Relaxed structures: Ba2MgTeO6

In Ba2MgTeO6, one Ba atom in 8 was replaced by Sc or Rb. All runs used one cell of 40 atoms, in which the atoms and the lattice relaxed.

Ba2MgTeO6 (Fm-3m), relaxed in r2SCAN:
{"group": "Fm-3m", "cell": {"a": 8.138}, "sites": [["Ba", "8c", 0.25, 0.25, 0.25], ["Mg", "4a", 0, 0, 0], ["O", "24e", 0, 0, 0.2617], ["Te", "4b", 0, 0, 0.5]]}

Ba2MgTeO6 (Fm-3m), relaxed in PBEsol:
{"group": "Fm-3m", "cell": {"a": 8.106}, "sites": [["Ba", "8c", 0.25, 0.25, 0.25], ["Mg", "4a", 0, 0, 0], ["O", "24e", 0, 0, 0.2603], ["Te", "4b", 0, 0, 0.5]]}

Ba2MgTeO6 (Fm-3m), relaxed in r2SCAN+D3(BJ)+SOC:
{"group": "Fm-3m", "cell": {"a": 8.106}, "sites": [["Ba", "8c", 0.25, 0.25, 0.25], ["Mg", "4a", 0, 0, 0], ["O", "24e", 0, 0, 0.2613], ["Te", "4b", 0, 0, 0.5]]}

Sc substituting for Ba in Ba2MgTeO6 (Fm-3m), 1 in 8, relaxed in r2SCAN:
40
Lattice="-8.123 -0.0142 -0.0317 0.0316 0.0316 8.2037 0.0142 8.123 0.0317" pbc="T T T"
O -6.087 0.113 0.028
O -7.991 2.017 0.028
Te -0.01 4.067 0.041
Te -4.037 8.094 0.041
O -2.105 0.034 0.053
Mg -4.065 4.038 0.053
O -8.069 5.999 0.053
O -4.304 1.954 0.21
O -6.15 3.8 0.21
Sc -6.285 1.818 1.189
O -0.041 3.988 1.996
O -4.115 8.063 1.996
O -7.848 0.255 2.097
Ba -2.046 2.048 2.092
Ba -6.056 6.058 2.092
Ba -2.016 6.088 2.116
O -3.958 4.146 2.179
O -1.883 0.028 3.987
Te -8.051 0.053 4.047
Mg -4.074 0.053 4.033
Mg -8.051 4.03 4.033
O -8.076 6.221 3.987
O -3.984 2.141 4.108
O -5.963 4.119 4.108
Te -4.031 4.072 4.104
O 0.005 1.99 4.214
O -2.074 4.095 4.163
O -4.009 6.03 4.163
O -6.114 8.109 4.214
Ba -6.043 2.061 5.987
Ba -1.991 2.062 6.115
O -4.057 4.047 6.073
Ba -6.042 6.112 6.115
Ba -2.002 6.101 6.113
O -0.011 8.093 6.07
O -4.002 0.089 6.245
O -8.015 4.101 6.245
O -1.928 4.032 8.183
O -4.072 6.176 8.183
Mg -0.012 8.091 8.166

Sc substituting for Ba in Ba2MgTeO6 (Fm-3m), 1 in 8, relaxed in PBEsol:
40
Lattice="-8.1008 -0.0185 -0.0333 0.0333 0.0333 8.1693 0.0185 8.1008 0.0333" pbc="T T T"
O -6.077 0.109 0.002
O -7.968 2 0.002
Mg -4.054 4.023 0.046
Te -0.009 4.055 0.04
Te -4.022 8.068 0.04
O -2.092 0.038 0.073
O -8.039 5.985 0.073
O -4.304 1.949 0.232
O -6.128 3.773 0.232
Sc -6.278 1.8 1.176
O -0.066 3.958 1.996
O -4.119 8.011 1.996
O -7.789 0.288 2.067
Ba -2.04 2.046 2.083
Ba -6.031 6.037 2.083
Ba -2.011 6.066 2.11
O -3.921 4.156 2.159
O -1.889 0.026 3.942
O -8.051 6.188 3.942
Te -8.027 0.05 4.027
Mg -4.052 0.049 4.019
Mg -8.029 4.025 4.019
O -3.961 2.126 4.086
O -5.951 4.116 4.086
Te -4.014 4.063 4.093
O -0.002 1.997 4.225
O -2.051 4.089 4.166
O -3.988 6.026 4.166
O -6.081 8.075 4.225
Ba -6.022 2.055 5.956
Ba -1.98 2.056 6.085
O -4.055 4.022 6.067
Ba -6.021 6.097 6.085
Ba -1.994 6.083 6.088
O -0.03 8.047 6.055
O -3.97 0.107 6.207
O -7.97 4.108 6.207
O -1.928 4.016 8.126
O -4.061 6.149 8.126
Mg -0.01 8.067 8.132

Sc substituting for Ba in Ba2MgTeO6 (Fm-3m), 1 in 8, relaxed in r2SCAN+D3(BJ)+SOC:
40
Lattice="-8.0928 -0.0126 -0.0291 0.029 0.029 8.1619 0.0126 8.0928 0.0291" pbc="T T T"
O -6.064 0.114 0.032
O -7.961 2.011 0.032
Mg -4.05 4.025 0.049
Te -0.01 4.052 0.039
Te -4.024 8.066 0.039
O -2.093 0.035 0.051
O -8.04 5.982 0.051
O -4.284 1.952 0.208
O -6.123 3.791 0.208
Sc -6.256 1.819 1.201
O -0.037 3.973 1.989
O -4.102 8.039 1.989
O -7.828 0.247 2.082
Ba -2.039 2.04 2.08
Ba -6.035 6.036 2.08
Ba -2.01 6.065 2.101
O -3.949 4.126 2.16
O -1.883 0.025 3.972
Te -8.024 0.051 4.029
Mg -4.057 0.05 4.018
Mg -8.025 4.018 4.018
O -8.05 6.192 3.972
O -3.976 2.128 4.083
O -5.947 4.099 4.083
Te -4.02 4.055 4.082
O -2.067 4.077 4.139
O -3.998 6.008 4.139
O 0.004 1.983 4.184
O -6.092 8.079 4.184
Ba -6.024 2.051 5.962
O -4.045 4.03 6.047
O -0.01 8.065 6.042
Ba -1.986 2.052 6.086
Ba -6.023 6.089 6.086
Ba -1.997 6.078 6.084
O -3.991 0.085 6.206
O -7.99 4.084 6.206
O -1.927 4.017 8.14
O -4.058 6.148 8.14
Mg -0.013 8.062 8.129

Rb substituting for Ba in Ba2MgTeO6 (Fm-3m), 1 in 8, relaxed in r2SCAN:
{"group": "P-43m", "cell": {"a": 8.144}, "sites": [["Ba", "1b", 0.5, 0.5, 0.5], ["Ba", "3c", 0, 0.5, 0.5], ["Ba", "3d", 0, 0, 0.5], ["Mg", "4e", 0.2473, 0.2473, 0.2473], ["O", "12i", 0.0127, 0.2542, 0.7458], ["O", "12i", 0.2508, 0.2508, 0.5113], ["Rb", "1a", 0, 0, 0], ["Te", "4e", 0.2498, 0.2498, 0.7502]]}

Rb substituting for Ba in Ba2MgTeO6 (Fm-3m), 1 in 8, relaxed in PBEsol:
{"group": "P-43m", "cell": {"a": 8.113}, "sites": [["Ba", "1b", 0.5, 0.5, 0.5], ["Ba", "3c", 0, 0.5, 0.5], ["Ba", "3d", 0, 0, 0.5], ["Mg", "4e", 0.2476, 0.2476, 0.2476], ["O", "12i", 0.0114, 0.2547, 0.7453], ["O", "12i", 0.251, 0.251, 0.5097], ["Rb", "1a", 0, 0, 0], ["Te", "4e", 0.25, 0.25, 0.75]]}

Rb substituting for Ba in Ba2MgTeO6 (Fm-3m), 1 in 8, relaxed in r2SCAN+D3(BJ)+SOC:
{"group": "P-43m", "cell": {"a": 8.112}, "sites": [["Ba", "1b", 0.5, 0.5, 0.5], ["Ba", "3c", 0, 0.5, 0.5], ["Ba", "3d", 0, 0, 0.5], ["Mg", "4e", 0.2474, 0.2474, 0.2474], ["O", "12i", 0.0122, 0.2541, 0.7459], ["O", "12i", 0.2508, 0.2508, 0.5109], ["Rb", "1a", 0, 0, 0], ["Te", "4e", 0.2497, 0.2497, 0.7503]]}
